Relaxed crystal structures

La2SnO2S3 (Pnma), relaxed in r2SCAN+rVV10:
{"group": "Pnma", "cell": {"a": 5.869, "b": 19.055, "c": 5.848}, "sites": [["La", "8d", 0.2478, 0.0636, 0.0023], ["Sn", "4c", 0.3481, 0.25, 0.4304], ["O", "8d", 0.0007, 0.0005, 0.7486], ["S", "4c", 0.2607, 0.25, 0.016], ["S", "8d", 0.2433, 0.1334, 0.5123]]}

La2SnOS4 (Pbam), relaxed in r2SCAN+rVV10:
{"group": "Pbam", "cell": {"a": 10.986, "b": 7.91, "c": 3.766}, "sites": [["La", "4h", 0.3527, 0.0621, 0.5], ["Sn", "2a", 0, 0, 0], ["O", "2c", 0, 0.5, 0], ["S", "4h", 0.0778, 0.1886, 0.5], ["S", "4g", 0.2982, 0.3495, 0]]}

BaHf2SnS6 (P21/m), relaxed in r2SCAN+rVV10:
{"group": "P2_1/m", "cell": {"a": 8.813, "b": 3.783, "c": 14.102, "beta": 88.07}, "sites": [["Ba", "2e", 0.5441, 0.75, 0.174], ["Sn", "2e", 0.9989, 0.75, 0.3091], ["Hf", "2e", 0.1635, 0.25, 0.0627], ["Hf", "2e", 0.6705, 0.25, 0.4527], ["S", "2e", 0.9748, 0.75, 0.105], ["S", "2e", 0.3288, 0.75, 0.9939], ["S", "2e", 0.2646, 0.25, 0.217], ["S", "2e", 0.4878, 0.75, 0.3957], ["S", "2e", 0.8372, 0.75, 0.4995], ["S", "2e", 0.7839, 0.25, 0.2846]]}

BaHf2SnS6 (Pmc21), relaxed in r2SCAN+rVV10:
{"group": "Pmc2_1", "cell": {"a": 3.784, "b": 14.16, "c": 8.867}, "sites": [["Ba", "2b", 0.5, 0.9261, 0.555], ["Sn", "2a", 0, 0.5847, 0.5214], ["Hf", "2a", 0, 0.8036, 0.1723], ["Hf", "2b", 0.5, 0.6928, 0.8495], ["S", "2b", 0.5, 0.8518, 0.9799], ["S", "2b", 0.5, 0.7433, 0.3303], ["S", "2a", 0, 0.9627, 0.2766], ["S", "2a", 0, 0.6419, 0.0205], ["S", "2a", 0, 0.7523, 0.6713], ["S", "2b", 0.5, 0.5384, 0.7149]]}

CaSn(BO3)2 (R-3), relaxed in r2SCAN+rVV10:
{"group": "R-3", "cell": {"a": 4.859, "c": 15.993}, "sites": [["Ca", "3a", 0, 0, 0], ["Sn", "3b", 0, 0, 0.5], ["B", "6c", 0, 0, 0.2399], ["O", "18f", 0.2676, -0.0287, 0.2422]]}

ZrSn(BO3)2 (R-3), relaxed in r2SCAN+rVV10:
{"group": "R-3", "cell": {"a": 5.039, "c": 16.381}, "sites": [["Zr", "3a", 0, 0, 0], ["Sn", "3b", 0, 0, 0.5], ["B", "6c", 0, 0, 0.2586], ["O", "18f", 0.038, 0.424, 0.4087]]}

Lu2HfSnS6 (C2/m), relaxed in r2SCAN+rVV10:
{"group": "C2/m", "cell": {"a": 6.525, "b": 11.366, "c": 6.984, "beta": 107.2}, "sites": [["Lu", "4g", 0, 0.1669, 0], ["Hf", "2b", 0, 0.5, 0], ["Sn", "2c", 0, 0, 0.5], ["S", "4i", 0.2458, 0, 0.2196], ["S", "8j", 0.2299, 0.3412, 0.2199]]}

CaSnSiO5 (C2/c), relaxed in r2SCAN+rVV10:
{"group": "C2/c", "cell": {"a": 6.658, "b": 8.893, "c": 7.134, "beta": 113.32}, "sites": [["Ca", "4e", 0, 0.1622, 0.25], ["Sn", "4b", 0.5, 0, 0.5], ["Si", "4e", 0, 0.1816, 0.75], ["O", "4e", 0.5, 0.0886, 0.75], ["O", "8f", 0.1745, 0.0672, 0.9147], ["O", "8f", 0.3888, 0.2127, 0.3714]]}

SnO (P4/nmm), relaxed in r2SCAN+rVV10:
{"group": "P4/nmm", "origin": 1, "cell": {"a": 3.794, "c": 4.768}, "sites": [["Sn", "2c", 0, 0.5, 0.2403], ["O", "2a", 0, 0, 0]]}

CaHf2SnS6 (C2/m), relaxed in r2SCAN+rVV10:
{"group": "C2/m", "cell": {"a": 6.59, "b": 11.235, "c": 7.075, "beta": 110.57}, "sites": [["Hf", "4g", 0, 0.167, 0], ["Ca", "2b", 0, 0.5, 0], ["Sn", "2c", 0, 0, 0.5], ["S", "4i", 0.221, 0, 0.2217], ["S", "8j", 0.2684, 0.3205, 0.2205]]}

Lu2HfSnS6 (Fdd2), relaxed in r2SCAN+rVV10:
{"group": "Fdd2", "cell": {"a": 10.83, "b": 7.851, "c": 22.591}, "sites": [["Lu", "8a", 0, 0, 0.0833], ["Lu", "8a", 0, 0, 0.9149], ["Hf", "8a", 0, 0, 0.2522], ["Sn", "8a", 0, 0, 0.7475], ["S", "16b", 0.9858, 0.2368, 0.0004], ["S", "16b", 0.0065, 0.2218, 0.1705], ["S", "16b", 0.0021, 0.2453, 0.3312]]}

Lu2HfSnS6 (R3), relaxed in r2SCAN+rVV10:
{"group": "R3", "cell": {"a": 6.731, "c": 17.952}, "sites": [["Hf", "3a", 0, 0, 0.158], ["Sn", "3a", 0, 0, 0.3625], ["Lu", "3a", 0, 0, 0.6521], ["Lu", "3a", 0, 0, 0.8521], ["S", "9b", 0.2978, -0.0079, 0.2492], ["S", "9b", 0.6753, 0.9413, 0.7517]]}

Lu2HfSnS6 (Pmc21), relaxed in r2SCAN+rVV10:
{"group": "Pmc2_1", "cell": {"a": 3.816, "b": 12.928, "c": 9.247}, "sites": [["Lu", "2b", 0.5, 0.9111, 0.535], ["Sn", "2a", 0, 0.5866, 0.5581], ["Lu", "2a", 0, 0.7943, 0.2214], ["Hf", "2b", 0.5, 0.7185, 0.8799], ["S", "2b", 0.5, 0.8722, 1.0501], ["S", "2b", 0.5, 0.7317, 0.3935], ["S", "2a", 0, 0.9645, 0.3649], ["S", "2a", 0, 0.6434, 0.0264], ["S", "2a", 0, 0.7919, 0.7077], ["S", "2b", 0.5, 0.5499, 0.7497]]}

Lu2HfSnS6 (Pm), relaxed in r2SCAN+rVV10:
{"group": "Pm", "cell": {"a": 13.192, "b": 3.785, "c": 9.088, "beta": 86.19}, "sites": [["Lu", "1b", 0.9111, 0.5, 0.535], ["Lu", "1b", 0.075, 0.5, 0.1211], ["Sn", "1a", 0.5609, 0, 0.5499], ["Sn", "1a", 0.3997, 0, 0.0836], ["Lu", "1a", 0.778, 0, 0.2286], ["Lu", "1a", 0.1873, 0, 0.7757], ["Hf", "1b", 0.7218, 0.5, 0.8838], ["Hf", "1b", 0.2798, 0.5, 0.4244], ["S", "1b", 0.8555, 0.5, 0.0579], ["S", "1b", 0.1135, 0.5, 0.5945], ["S", "1b", 0.7323, 0.5, 0.4194], ["S", "1b", 0.2558, 0.5, 0.941], ["S", "1a", 0.9649, 0, 0.3396], ["S", "1a", 0.0323, 0, 0.9486], ["S", "1a", 0.6377, 0, 0.0306], ["S", "1a", 0.3464, 0, 0.5782], ["S", "1a", 0.8199, 0, 0.723], ["S", "1a", 0.2149, 0, 0.2568], ["S", "1b", 0.5576, 0.5, 0.7498], ["S", "1b", 0.4447, 0.5, 0.2793]]}
